Relaxed structures from a DFT study of these cases:
- a 2-atom Ir cluster on bare IrO2(110)
- a single Ir adatom on bare IrO2(110)
- a 3-atom Ir cluster on bare IrO2(110)
- a 4-atom Ir cluster on bare IrO2(110)
- a 5-atom Ir cluster on bare IrO2(110)
- a 6-atom Ir cluster on bare IrO2(110)

They can include metastable forms and reference structures, such as a clean host or a free molecule. Learned potentials proposed many of the starting structures, and made any amorphous part.

A slab (Ir39O72, net moment 2.3 μB), relaxed in r2SCAN+rVV10 with the first 36 atoms held:
111
Lattice="11.395 0 0 -4.3741 10.5221 0 0 0 27.2" pbc="T T F"
O 0 0 2
O 8.767 1.754 2
O 6.139 3.507 2
O 3.51 5.261 2
O 0.882 7.015 2
O -1.746 8.768 2
O 2.398 0.748 3.21
Ir 4.383 0.877 3.21
Ir 10.081 0.877 3.21
O 6.369 1.006 3.21
O -0.23 2.501 3.21
Ir 1.755 2.63 3.21
Ir 7.453 2.63 3.21
O 3.741 2.76 3.21
O 8.536 4.255 3.21
Ir -0.873 4.384 3.21
Ir 4.824 4.384 3.21
O 1.112 4.514 3.21
O 5.908 6.008 3.21
Ir 2.196 6.138 3.21
Ir 7.894 6.138 3.21
O -1.516 6.267 3.21
O 3.28 7.762 3.21
Ir -0.432 7.892 3.21
Ir 5.266 7.892 3.21
O 7.251 8.021 3.21
O 0.652 9.516 3.21
Ir -3.06 9.645 3.21
Ir 2.638 9.645 3.21
O 4.623 9.775 3.21
O 0 0 4.419
O 8.767 1.754 4.419
O 6.139 3.507 4.419
O 3.51 5.261 4.419
O 0.882 7.015 4.419
O -1.746 8.768 4.419
O 4.266 0.695 5.121
O 1.632 2.453 5.121
O -0.999 4.223 5.124
O 7.756 5.944 5.128
O 5.14 7.689 5.128
O 2.537 9.467 5.124
O 6.745 1.571 6.278
Ir 3.037 1.705 6.334
O 4.117 3.323 6.286
Ir 0.408 3.458 6.33
O 1.49 5.078 6.278
Ir 9.165 5.211 6.344
O -1.144 6.833 6.284
O 7.625 8.582 6.293
Ir 3.922 8.709 6.344
O 5.002 10.335 6.284
Ir 1.29 10.472 6.329
O 1.949 0.074 6.394
Ir 8.729 1.694 6.364
O -0.68 1.83 6.424
Ir 6.101 3.45 6.37
O 8.086 3.581 6.438
Ir 3.473 5.204 6.37
O 5.458 5.333 6.443
Ir 0.842 6.957 6.364
Ir 6.543 6.959 6.353
O 2.831 7.088 6.438
Ir -1.785 8.712 6.366
O 0.205 8.843 6.424
Ir 6.983 10.464 6.366
O 4.435 0.918 7.538
O 1.774 2.694 7.538
O -0.81 4.485 7.551
O 7.95 6.225 7.578
O 5.325 7.977 7.578
O 2.706 9.742 7.551
O 8.645 1.6 8.313
O 6.045 3.372 8.325
O 3.421 5.123 8.325
O 0.787 6.843 8.313
O -1.841 8.589 8.319
O 6.891 10.366 8.319
O 2.316 0.625 9.104
Ir 4.278 0.744 9.513
Ir 9.969 0.795 9.547
O -0.337 2.403 9.452
Ir 1.673 2.482 9.513
O 8.456 4.144 9.49
Ir -0.954 4.278 9.455
O 5.828 5.888 9.518
Ir 7.81 6.026 9.492
O 3.209 7.645 9.49
Ir -0.464 7.757 9.547
Ir 5.194 7.771 9.492
O 0.602 9.38 9.452
Ir -3.133 9.536 9.502
Ir 2.571 9.53 9.455
Ir 7.361 2.517 9.559
O 3.65 2.624 9.594
Ir 4.742 4.261 9.557
Ir 2.127 6.01 9.559
O 6.277 0.882 9.671
O 1.033 4.381 9.671
O -1.594 6.155 9.675
O 7.174 7.905 9.738
O 4.549 9.659 9.675
O 8.719 1.705 10.724
O 6.077 3.426 10.73
O 3.459 5.173 10.73
O 0.856 6.952 10.724
O 0.053 0.094 10.789
O -1.68 8.854 10.789
Ir 1.313 1.373 11.683
Ir -0.983 10.508 11.683
Ir 3.165 1.897 13.025

A slab (Ir39O72), relaxed in RPBE with the first 36 atoms held:
111
Lattice="11.395 0 0 -4.3741 10.5221 0 0 0 27.2" pbc="T T F"
O 0 0 2
O 8.767 1.754 2
O 6.139 3.507 2
O 3.51 5.261 2
O 0.882 7.015 2
O -1.746 8.768 2
O 2.398 0.748 3.21
Ir 4.383 0.877 3.21
Ir 10.081 0.877 3.21
O 6.369 1.006 3.21
O -0.23 2.501 3.21
Ir 1.755 2.63 3.21
Ir 7.453 2.63 3.21
O 3.741 2.76 3.21
O 8.536 4.255 3.21
Ir -0.873 4.384 3.21
Ir 4.824 4.384 3.21
O 1.112 4.514 3.21
O 5.908 6.008 3.21
Ir 2.196 6.138 3.21
Ir 7.894 6.138 3.21
O -1.516 6.267 3.21
O 3.28 7.762 3.21
Ir -0.432 7.892 3.21
Ir 5.266 7.892 3.21
O 7.251 8.021 3.21
O 0.652 9.516 3.21
Ir -3.06 9.645 3.21
Ir 2.638 9.645 3.21
O 4.623 9.775 3.21
O 0 0 4.419
O 8.767 1.754 4.419
O 6.139 3.507 4.419
O 3.51 5.261 4.419
O 0.882 7.015 4.419
O -1.746 8.768 4.419
O 4.231 0.686 5.187
O 1.629 2.423 5.191
O -0.969 4.194 5.178
O 7.77 5.937 5.169
O 5.138 7.704 5.177
O 2.498 9.474 5.173
O -1.135 6.834 6.343
O 4.999 10.341 6.35
O 6.737 1.574 6.354
Ir 8.731 1.702 6.426
O 4.114 3.322 6.368
Ir 0.419 3.448 6.443
Ir 6.102 3.456 6.434
O 1.497 5.072 6.356
Ir 3.479 5.207 6.438
Ir 9.188 5.21 6.408
Ir 0.851 6.958 6.431
Ir 6.558 6.967 6.414
O 7.628 8.589 6.352
Ir -1.782 8.722 6.434
Ir 3.911 8.725 6.408
Ir 1.27 10.481 6.428
Ir 6.985 10.473 6.449
O 1.947 0.082 6.531
Ir 3.03 1.705 6.456
O -0.675 1.833 6.527
O 8.096 3.588 6.494
O 5.467 5.339 6.475
O 2.833 7.095 6.497
O 0.205 8.848 6.516
O 7.961 6.172 7.639
O 4.418 0.943 7.725
O 1.792 2.686 7.739
O -0.797 4.478 7.68
O 5.249 7.904 7.658
O 2.677 9.746 7.655
O 8.706 1.652 8.438
O 0.792 6.874 8.447
O 6.038 3.344 8.453
O 3.394 5.117 8.459
O -1.798 8.694 8.451
O 6.954 10.421 8.476
O 5.838 5.904 9.264
Ir -0.919 4.26 9.642
O 3.183 7.685 9.648
Ir 5.202 7.791 9.633
O 7.21 7.868 9.622
Ir 2.528 9.552 9.595
Ir 4.283 0.778 9.707
Ir 9.974 0.763 9.736
Ir 1.692 2.519 9.727
Ir 7.41 2.51 9.732
O 8.503 4.111 9.66
Ir 4.759 4.295 9.697
Ir 7.802 5.987 9.659
Ir 2.102 6.068 9.742
Ir -0.517 7.769 9.742
O 0.559 9.412 9.744
Ir -3.118 9.491 9.736
O 4.503 9.689 9.66
O -0.293 2.383 9.819
O -1.594 6.132 9.829
O 2.305 0.633 9.853
O 6.273 0.902 9.864
O 1.053 4.408 9.896
O 3.669 2.655 9.987
O 8.694 1.65 10.946
O 0.828 6.954 10.941
O -1.825 8.632 10.944
O 6.175 3.592 11.062
O 3.559 5.365 11.068
O 6.773 10.126 11.068
Ir 6.993 5.174 11.912
Ir 5.018 6.524 11.892
Ir 5.757 8.702 12.035

A slab (Ir39O72), relaxed in PBEsol with the first 36 atoms held:
111
Lattice="11.395 0 0 -4.3741 10.5221 0 0 0 27.2" pbc="T T F"
O 0 0 2
O 8.767 1.754 2
O 6.139 3.507 2
O 3.51 5.261 2
O 0.882 7.015 2
O -1.746 8.768 2
O 2.398 0.748 3.21
Ir 4.383 0.877 3.21
Ir 10.081 0.877 3.21
O 6.369 1.006 3.21
O -0.23 2.501 3.21
Ir 1.755 2.63 3.21
Ir 7.453 2.63 3.21
O 3.741 2.76 3.21
O 8.536 4.255 3.21
Ir -0.873 4.384 3.21
Ir 4.824 4.384 3.21
O 1.112 4.514 3.21
O 5.908 6.008 3.21
Ir 2.196 6.138 3.21
Ir 7.894 6.138 3.21
O -1.516 6.267 3.21
O 3.28 7.762 3.21
Ir -0.432 7.892 3.21
Ir 5.266 7.892 3.21
O 7.251 8.021 3.21
O 0.652 9.516 3.21
Ir -3.06 9.645 3.21
Ir 2.638 9.645 3.21
O 4.623 9.775 3.21
O 0 0 4.419
O 8.767 1.754 4.419
O 6.139 3.507 4.419
O 3.51 5.261 4.419
O 0.882 7.015 4.419
O -1.746 8.768 4.419
O 4.217 0.665 5.142
O 1.615 2.404 5.146
O -0.979 4.179 5.136
O 7.76 5.916 5.125
O 5.131 7.693 5.13
O 2.483 9.458 5.13
O 6.731 1.564 6.284
O 4.108 3.313 6.294
O 1.49 5.063 6.284
Ir 9.181 5.194 6.324
O -1.143 6.825 6.274
Ir 6.549 6.952 6.324
O 7.621 8.578 6.28
Ir 3.898 8.712 6.32
O 4.992 10.33 6.28
Ir 1.261 10.467 6.344
Ir 3.021 1.691 6.367
Ir 8.723 1.688 6.364
Ir 0.409 3.435 6.357
Ir 6.093 3.442 6.368
O 8.086 3.57 6.429
Ir 3.47 5.194 6.37
O 5.455 5.321 6.394
Ir 0.841 6.945 6.365
O 2.82 7.079 6.427
Ir -1.792 8.709 6.368
O 0.193 8.832 6.448
Ir 6.976 10.458 6.382
O 1.936 0.065 6.463
O -0.685 1.816 6.461
O 7.95 6.156 7.511
O 5.234 7.882 7.518
O 2.676 9.741 7.528
O 4.417 0.941 7.59
O 1.792 2.686 7.601
O -0.799 4.475 7.554
O 8.688 1.625 8.323
O 6.026 3.322 8.333
O 3.38 5.101 8.336
O 0.773 6.849 8.325
O -1.816 8.669 8.327
O 6.933 10.39 8.357
O 5.819 5.873 9.079
Ir 5.179 7.757 9.442
O 7.184 7.833 9.416
Ir 2.504 9.517 9.432
Ir 4.259 0.742 9.525
Ir 1.666 2.483 9.54
O 8.486 4.078 9.514
Ir -0.944 4.225 9.474
Ir 4.736 4.263 9.523
Ir 7.78 5.958 9.477
O 3.16 7.656 9.48
O 4.477 9.65 9.484
Ir 9.95 0.723 9.569
O -0.313 2.352 9.639
Ir 7.386 2.475 9.564
Ir 2.08 6.034 9.568
O -1.621 6.097 9.637
Ir -0.54 7.736 9.563
O 0.538 9.384 9.57
Ir -3.144 9.456 9.563
O 2.284 0.603 9.669
O 6.248 0.865 9.668
O 1.029 4.372 9.69
O 3.642 2.619 9.772
O 8.665 1.603 10.74
O 0.798 6.915 10.727
O -1.852 8.591 10.729
O 6.154 3.56 10.832
O 3.542 5.34 10.839
O 6.734 10.061 10.838
Ir 5.003 6.471 11.634
Ir 6.951 5.137 11.654
Ir 5.746 8.63 11.776

A slab (Ir39O72, net moment 1.5 μB), relaxed in RPBE with the first 36 atoms held:
111
Lattice="11.395 0 0 -4.3741 10.5221 0 0 0 27.2" pbc="T T F"
O 0 0 2
O 8.767 1.754 2
O 6.139 3.507 2
O 3.51 5.261 2
O 0.882 7.015 2
O -1.746 8.768 2
O 2.398 0.748 3.21
Ir 4.383 0.877 3.21
Ir 10.081 0.877 3.21
O 6.369 1.006 3.21
O -0.23 2.501 3.21
Ir 1.755 2.63 3.21
Ir 7.453 2.63 3.21
O 3.741 2.76 3.21
O 8.536 4.255 3.21
Ir -0.873 4.384 3.21
Ir 4.824 4.384 3.21
O 1.112 4.514 3.21
O 5.908 6.008 3.21
Ir 2.196 6.138 3.21
Ir 7.894 6.138 3.21
O -1.516 6.267 3.21
O 3.28 7.762 3.21
Ir -0.432 7.892 3.21
Ir 5.266 7.892 3.21
O 7.251 8.021 3.21
O 0.652 9.516 3.21
Ir -3.06 9.645 3.21
Ir 2.638 9.645 3.21
O 4.623 9.775 3.21
O 0 0 4.419
O 8.767 1.754 4.419
O 6.139 3.507 4.419
O 3.51 5.261 4.419
O 0.882 7.015 4.419
O -1.746 8.768 4.419
O 4.24 0.661 5.184
O 1.611 2.415 5.184
O -1.012 4.192 5.179
O 7.746 5.928 5.183
O 5.128 7.675 5.183
O 2.513 9.443 5.179
O 6.743 1.567 6.337
O 4.113 3.317 6.348
O 1.487 5.074 6.337
O -1.147 6.829 6.338
O 7.623 8.578 6.347
O 5 10.331 6.338
Ir 3.035 1.702 6.434
Ir 8.73 1.693 6.43
Ir 6.1 3.448 6.438
Ir 0.409 3.457 6.421
Ir 3.471 5.202 6.438
Ir 9.164 5.209 6.429
Ir 0.84 6.958 6.43
Ir 6.541 6.957 6.439
Ir -1.786 8.711 6.432
Ir 3.921 8.708 6.429
Ir 1.289 10.473 6.421
Ir 6.983 10.463 6.432
O 1.948 0.073 6.487
O -0.679 1.83 6.512
O 8.087 3.581 6.526
O 5.457 5.332 6.529
O 2.83 7.088 6.526
O 0.204 8.844 6.512
O 4.444 0.923 7.682
O 1.775 2.705 7.682
O -0.812 4.488 7.676
O 7.949 6.225 7.703
O 5.325 7.976 7.703
O 2.71 9.741 7.676
O 8.65 1.603 8.433
O 6.051 3.38 8.447
O 3.426 5.132 8.447
O 0.788 6.849 8.433
O -1.843 8.587 8.438
O 6.891 10.363 8.438
O 2.321 0.633 9.287
O -0.333 2.414 9.639
Ir -0.948 4.29 9.629
O 0.61 9.388 9.639
Ir 2.579 9.54 9.629
Ir 4.284 0.749 9.72
Ir 9.972 0.803 9.717
Ir 1.675 2.49 9.72
Ir 7.369 2.527 9.731
O 8.464 4.155 9.689
Ir 4.751 4.274 9.727
O 5.836 5.901 9.718
Ir 2.133 6.02 9.731
Ir 7.817 6.037 9.672
O 3.216 7.657 9.689
Ir -0.458 7.763 9.717
Ir 5.202 7.782 9.672
Ir -3.129 9.542 9.67
O 3.656 2.633 9.809
O 6.287 0.885 9.894
O 1.032 4.391 9.894
O -1.591 6.162 9.889
O 7.179 7.912 9.949
O 4.554 9.665 9.89
O 8.73 1.718 10.929
O 6.091 3.447 10.928
O 3.472 5.194 10.928
O 0.864 6.967 10.929
O 0.05 0.092 10.997
O -1.681 8.85 10.997
Ir 1.301 1.374 11.921
Ir -0.976 10.497 11.921
Ir 3.023 1.685 13.512

A slab (Ir39O72, net moment 1.1 μB), relaxed in PBEsol with the first 36 atoms held:
111
Lattice="11.395 0 0 -4.3741 10.5221 0 0 0 27.2" pbc="T T F"
O 0 0 2
O 8.767 1.754 2
O 6.139 3.507 2
O 3.51 5.261 2
O 0.882 7.015 2
O -1.746 8.768 2
O 2.398 0.748 3.21
Ir 4.383 0.877 3.21
Ir 10.081 0.877 3.21
O 6.369 1.006 3.21
O -0.23 2.501 3.21
Ir 1.755 2.63 3.21
Ir 7.453 2.63 3.21
O 3.741 2.76 3.21
O 8.536 4.255 3.21
Ir -0.873 4.384 3.21
Ir 4.824 4.384 3.21
O 1.112 4.514 3.21
O 5.908 6.008 3.21
Ir 2.196 6.138 3.21
Ir 7.894 6.138 3.21
O -1.516 6.267 3.21
O 3.28 7.762 3.21
Ir -0.432 7.892 3.21
Ir 5.266 7.892 3.21
O 7.251 8.021 3.21
O 0.652 9.516 3.21
Ir -3.06 9.645 3.21
Ir 2.638 9.645 3.21
O 4.623 9.775 3.21
O 0 0 4.419
O 8.767 1.754 4.419
O 6.139 3.507 4.419
O 3.51 5.261 4.419
O 0.882 7.015 4.419
O -1.746 8.768 4.419
O 4.228 0.643 5.14
O 1.599 2.398 5.14
O -1.025 4.176 5.136
O 7.736 5.912 5.139
O 5.118 7.659 5.139
O 2.504 9.425 5.136
O 6.737 1.56 6.27
Ir 3.027 1.69 6.348
O 4.107 3.309 6.283
Ir 0.399 3.448 6.336
O 1.483 5.066 6.27
Ir 9.157 5.199 6.345
O -1.15 6.823 6.273
O 7.619 8.572 6.279
Ir 3.914 8.697 6.345
O 4.996 10.325 6.273
Ir 1.285 10.46 6.336
O 1.938 0.058 6.405
Ir 8.722 1.683 6.365
O -0.689 1.818 6.442
Ir 6.092 3.438 6.371
Ir 3.464 5.191 6.371
Ir 0.835 6.946 6.365
Ir 6.535 6.947 6.353
Ir -1.792 8.701 6.366
O 0.197 8.83 6.442
Ir 6.977 10.454 6.366
O 8.077 3.568 6.457
O 5.448 5.319 6.458
O 2.822 7.074 6.457
O -0.814 4.489 7.547
O 2.712 9.74 7.547
O 4.442 0.914 7.554
O 1.767 2.7 7.554
O 7.947 6.223 7.571
O 5.324 7.973 7.571
O 8.638 1.593 8.316
O 6.04 3.368 8.327
O 3.419 5.117 8.327
O 0.783 6.834 8.316
O -1.846 8.577 8.32
O 6.883 10.356 8.32
O 2.31 0.616 9.082
Ir 4.269 0.731 9.533
Ir 9.951 0.778 9.549
O -0.353 2.396 9.498
Ir 1.664 2.469 9.533
O 8.449 4.138 9.532
Ir -0.966 4.264 9.463
Ir 7.801 6.013 9.498
O 3.206 7.636 9.532
Ir -0.473 7.734 9.549
Ir 5.186 7.758 9.498
O 0.602 9.362 9.498
Ir -3.143 9.521 9.5
Ir 2.562 9.513 9.463
Ir 7.351 2.504 9.559
O 3.641 2.61 9.601
Ir 4.737 4.253 9.556
O 5.825 5.883 9.56
Ir 2.118 5.995 9.559
O 6.268 0.86 9.695
O 1.016 4.364 9.695
O -1.608 6.135 9.681
O 7.162 7.887 9.746
O 4.536 9.638 9.681
O 8.701 1.685 10.722
O 6.068 3.412 10.719
O 3.45 5.159 10.719
O 0.844 6.928 10.722
O 0.021 0.052 10.78
O -1.706 8.808 10.78
Ir 1.282 1.312 11.64
Ir -1.026 10.455 11.64
Ir 2.942 1.563 13.257

A slab (Ir40O72, net moment 0.3 μB), relaxed in r2SCAN+rVV10 with the first 36 atoms held:
112
Lattice="11.395 0 0 -4.3741 10.5221 0 0 0 27.2" pbc="T T F"
O 0 0 2
O 8.767 1.754 2
O 6.139 3.507 2
O 3.51 5.261 2
O 0.882 7.015 2
O -1.746 8.768 2
O 2.398 0.748 3.21
Ir 4.383 0.877 3.21
Ir 10.081 0.877 3.21
O 6.369 1.006 3.21
O -0.23 2.501 3.21
Ir 1.755 2.63 3.21
Ir 7.453 2.63 3.21
O 3.741 2.76 3.21
O 8.536 4.255 3.21
Ir -0.873 4.384 3.21
Ir 4.824 4.384 3.21
O 1.112 4.514 3.21
O 5.908 6.008 3.21
Ir 2.196 6.138 3.21
Ir 7.894 6.138 3.21
O -1.516 6.267 3.21
O 3.28 7.762 3.21
Ir -0.432 7.892 3.21
Ir 5.266 7.892 3.21
O 7.251 8.021 3.21
O 0.652 9.516 3.21
Ir -3.06 9.645 3.21
Ir 2.638 9.645 3.21
O 4.623 9.775 3.21
O 0 0 4.419
O 8.767 1.754 4.419
O 6.139 3.507 4.419
O 3.51 5.261 4.419
O 0.882 7.015 4.419
O -1.746 8.768 4.419
O 4.508 1.053 5.118
O 1.864 2.802 5.125
O -0.774 4.563 5.125
O 8.012 6.337 5.131
O 5.405 8.088 5.131
O 2.763 9.794 5.124
Ir 5.742 0.055 6.325
O 2.025 0.193 6.291
Ir 3.114 1.811 6.333
O -0.603 1.944 6.287
Ir 0.474 3.57 6.332
O 8.16 3.701 6.286
Ir -2.157 5.33 6.347
O 5.537 5.455 6.288
O 2.913 7.203 6.279
O 0.279 8.959 6.274
Ir 0.04 0.064 6.38
O 6.825 1.684 6.42
Ir 8.808 1.817 6.363
O 4.197 3.444 6.391
Ir 6.18 3.573 6.364
O 1.564 5.197 6.425
Ir 3.553 5.326 6.364
O -1.063 6.95 6.438
Ir 0.926 7.08 6.361
Ir 6.62 7.08 6.36
Ir -1.708 8.833 6.364
Ir 4.001 8.824 6.35
O 7.704 8.705 6.453
O 5.078 10.455 6.451
O 4.399 0.836 7.525
O 1.744 2.653 7.543
O -0.935 4.314 7.553
O 7.845 6.075 7.587
O 5.229 7.836 7.592
O 2.585 9.56 7.555
O 0.089 0.142 8.347
O 8.867 1.902 8.315
O 6.269 3.68 8.32
O 3.614 5.458 8.317
O 0.986 7.193 8.313
O -1.663 8.89 8.317
O 3.824 2.912 9.12
O 2.534 0.883 9.456
Ir 4.484 1.05 9.499
O 6.496 1.132 9.496
Ir 1.867 2.777 9.483
Ir -0.799 4.548 9.454
Ir 4.906 4.525 9.504
O 1.175 4.67 9.463
Ir 2.246 6.295 9.548
Ir 7.973 6.297 9.505
O -1.435 6.425 9.517
Ir 5.36 8.03 9.518
Ir -2.93 9.78 9.548
Ir 2.739 9.779 9.464
Ir 10.152 1.038 9.563
O -0.161 2.673 9.644
Ir 7.568 2.752 9.559
Ir -0.337 8.049 9.558
O 7.339 8.175 9.614
O 4.715 9.909 9.574
O 8.617 4.409 9.664
O 5.998 6.151 9.742
O 3.368 7.899 9.663
O 0.751 9.675 9.652
O 8.837 1.871 10.742
O 0.931 7.113 10.725
O -1.646 8.909 10.727
O 0.226 0.325 10.827
O 6.077 3.441 10.797
O 3.456 5.212 10.802
Ir 4.762 2.189 11.661
Ir 1.161 1.77 11.773
Ir 2.801 3.619 11.783
Ir 3.03 1.496 13.159

A slab (Ir40O72, net moment 0.3 μB), relaxed in r2SCAN+rVV10 with the first 36 atoms held:
112
Lattice="11.395 0 0 -4.3741 10.5221 0 0 0 27.2" pbc="T T F"
O 0 0 2
O 8.767 1.754 2
O 6.139 3.507 2
O 3.51 5.261 2
O 0.882 7.015 2
O -1.746 8.768 2
O 2.398 0.748 3.21
Ir 4.383 0.877 3.21
Ir 10.081 0.877 3.21
O 6.369 1.006 3.21
O -0.23 2.501 3.21
Ir 1.755 2.63 3.21
Ir 7.453 2.63 3.21
O 3.741 2.76 3.21
O 8.536 4.255 3.21
Ir -0.873 4.384 3.21
Ir 4.824 4.384 3.21
O 1.112 4.514 3.21
O 5.908 6.008 3.21
Ir 2.196 6.138 3.21
Ir 7.894 6.138 3.21
O -1.516 6.267 3.21
O 3.28 7.762 3.21
Ir -0.432 7.892 3.21
Ir 5.266 7.892 3.21
O 7.251 8.021 3.21
O 0.652 9.516 3.21
Ir -3.06 9.645 3.21
Ir 2.638 9.645 3.21
O 4.623 9.775 3.21
O 0 0 4.419
O 8.767 1.754 4.419
O 6.139 3.507 4.419
O 3.51 5.261 4.419
O 0.882 7.015 4.419
O -1.746 8.768 4.419
O 4.251 0.71 5.124
O 1.611 2.439 5.13
O -1.002 4.178 5.131
O 7.798 5.955 5.124
O 5.143 7.699 5.119
O 2.51 9.462 5.124
O 6.738 1.558 6.282
Ir 3.014 1.694 6.345
O 4.104 3.315 6.28
O 1.478 5.063 6.286
O -1.145 6.816 6.275
Ir 6.542 6.947 6.325
O 7.617 8.574 6.269
Ir 3.91 8.699 6.334
O 4.988 10.325 6.288
Ir 1.274 10.461 6.33
O 1.938 0.062 6.44
Ir 8.719 1.686 6.379
Ir 0.393 3.441 6.36
Ir 6.093 3.438 6.362
Ir 3.463 5.192 6.364
Ir 9.172 5.189 6.351
O 5.455 5.321 6.425
Ir 0.834 6.944 6.363
O 2.819 7.073 6.399
Ir -1.794 8.697 6.361
O 0.19 8.831 6.428
Ir 6.972 10.457 6.364
O -0.692 1.816 6.457
O 8.08 3.568 6.455
O 4.425 0.962 7.55
O 5.305 7.888 7.528
O 2.61 9.645 7.542
O 1.79 2.693 7.585
O -0.837 4.436 7.593
O 7.948 6.213 7.556
O 8.662 1.607 8.347
O 6.034 3.345 8.315
O 3.395 5.066 8.319
O 0.735 6.836 8.315
O -1.877 8.594 8.313
O 6.932 10.386 8.316
O 3.163 7.619 9.119
Ir 4.252 0.735 9.449
O 2.276 0.601 9.514
Ir 10 0.694 9.547
Ir 1.63 2.486 9.503
Ir -0.974 4.233 9.516
O 5.833 5.831 9.498
Ir 2.09 5.999 9.502
Ir 7.801 5.982 9.464
Ir 5.137 7.722 9.504
Ir -0.564 7.774 9.547
O 0.523 9.388 9.459
Ir 2.536 9.479 9.484
O 4.543 9.587 9.46
O 6.227 0.866 9.631
O -0.347 2.351 9.611
Ir 7.319 2.488 9.564
O 8.439 4.106 9.574
Ir 4.749 4.219 9.558
Ir -3.176 9.485 9.559
O 3.62 2.615 9.662
O 1.008 4.366 9.739
O -1.616 6.123 9.665
O 7.134 7.858 9.655
O 6.047 3.385 10.742
O -1.823 8.677 10.724
O 6.924 10.367 10.726
O 8.552 1.399 10.831
O 3.538 5.331 10.797
O 0.905 7.076 10.8
Ir 4.193 7.017 11.659
Ir 2.13 8.293 11.781
Ir 3.234 10.504 11.795
Ir 4.158 8.872 13.187

A slab (Ir40O72, net moment 2.3 μB), relaxed in r2SCAN+rVV10 with the first 36 atoms held:
112
Lattice="11.395 0 0 -4.3741 10.5221 0 0 0 27.2" pbc="T T F"
O 0 0 2
O 8.767 1.754 2
O 6.139 3.507 2
O 3.51 5.261 2
O 0.882 7.015 2
O -1.746 8.768 2
O 2.398 0.748 3.21
Ir 4.383 0.877 3.21
Ir 10.081 0.877 3.21
O 6.369 1.006 3.21
O -0.23 2.501 3.21
Ir 1.755 2.63 3.21
Ir 7.453 2.63 3.21
O 3.741 2.76 3.21
O 8.536 4.255 3.21
Ir -0.873 4.384 3.21
Ir 4.824 4.384 3.21
O 1.112 4.514 3.21
O 5.908 6.008 3.21
Ir 2.196 6.138 3.21
Ir 7.894 6.138 3.21
O -1.516 6.267 3.21
O 3.28 7.762 3.21
Ir -0.432 7.892 3.21
Ir 5.266 7.892 3.21
O 7.251 8.021 3.21
O 0.652 9.516 3.21
Ir -3.06 9.645 3.21
Ir 2.638 9.645 3.21
O 4.623 9.775 3.21
O 0 0 4.419
O 8.767 1.754 4.419
O 6.139 3.507 4.419
O 3.51 5.261 4.419
O 0.882 7.015 4.419
O -1.746 8.768 4.419
O 4.449 1.029 5.122
O 1.871 2.832 5.134
O -0.728 4.571 5.134
O 8.013 6.261 5.122
O 5.38 8.052 5.116
O 2.726 9.791 5.119
Ir 5.715 0.058 6.321
O 2.011 0.18 6.302
O -0.609 1.933 6.302
O 8.162 3.679 6.296
O 5.526 5.437 6.29
Ir 6.626 7.053 6.316
O 2.901 7.193 6.291
Ir 3.985 8.818 6.326
O 0.272 8.944 6.299
Ir 0.031 0.051 6.365
O 6.807 1.679 6.403
Ir 3.084 1.81 6.352
Ir 8.802 1.802 6.367
O 4.182 3.426 6.432
Ir 0.474 3.556 6.37
Ir 6.171 3.557 6.356
O 1.558 5.18 6.448
Ir -2.14 5.297 6.351
Ir 3.54 5.308 6.374
O -1.069 6.929 6.436
Ir 0.916 7.059 6.373
O 7.704 8.683 6.408
Ir -1.711 8.817 6.364
O 5.071 10.446 6.374
O 7.834 6.023 7.546
O 5.31 7.879 7.507
O 2.629 9.714 7.52
O 4.307 0.788 7.551
O 1.704 2.559 7.605
O -0.922 4.304 7.605
O 0.102 0.139 8.331
O 8.856 1.9 8.332
O 6.208 3.615 8.308
O 3.565 5.326 8.338
O 0.927 7.09 8.338
O -1.67 8.875 8.318
O 3.351 7.877 9.143
O 4.707 9.87 9.087
Ir 5.323 8 9.434
Ir 2.74 9.755 9.443
Ir 4.447 1.01 9.456
Ir 10.15 0.963 9.53
O 6.419 1.14 9.515
Ir 1.818 2.754 9.536
Ir -0.78 4.487 9.537
Ir 7.996 6.242 9.451
Ir 2.278 6.267 9.536
O 7.355 8.109 9.505
O 2.464 0.861 9.643
Ir 7.497 2.758 9.551
O 3.806 2.882 9.586
O 8.62 4.362 9.631
Ir 4.936 4.492 9.557
O 6.014 6.109 9.575
O -1.424 6.373 9.595
Ir -0.366 8.033 9.566
Ir -2.968 9.733 9.56
O 0.713 9.658 9.596
O 1.189 4.628 9.723
O -0.157 2.602 9.752
O 6.207 3.606 10.731
O -1.684 8.861 10.738
O 8.689 1.739 10.83
O 3.732 5.499 10.843
O 1.087 7.34 10.823
O 6.964 10.404 10.816
Ir 8.272 0.011 11.709
Ir 5.697 9.023 11.749
Ir 4.149 7.194 11.79
Ir 2.352 8.698 11.768
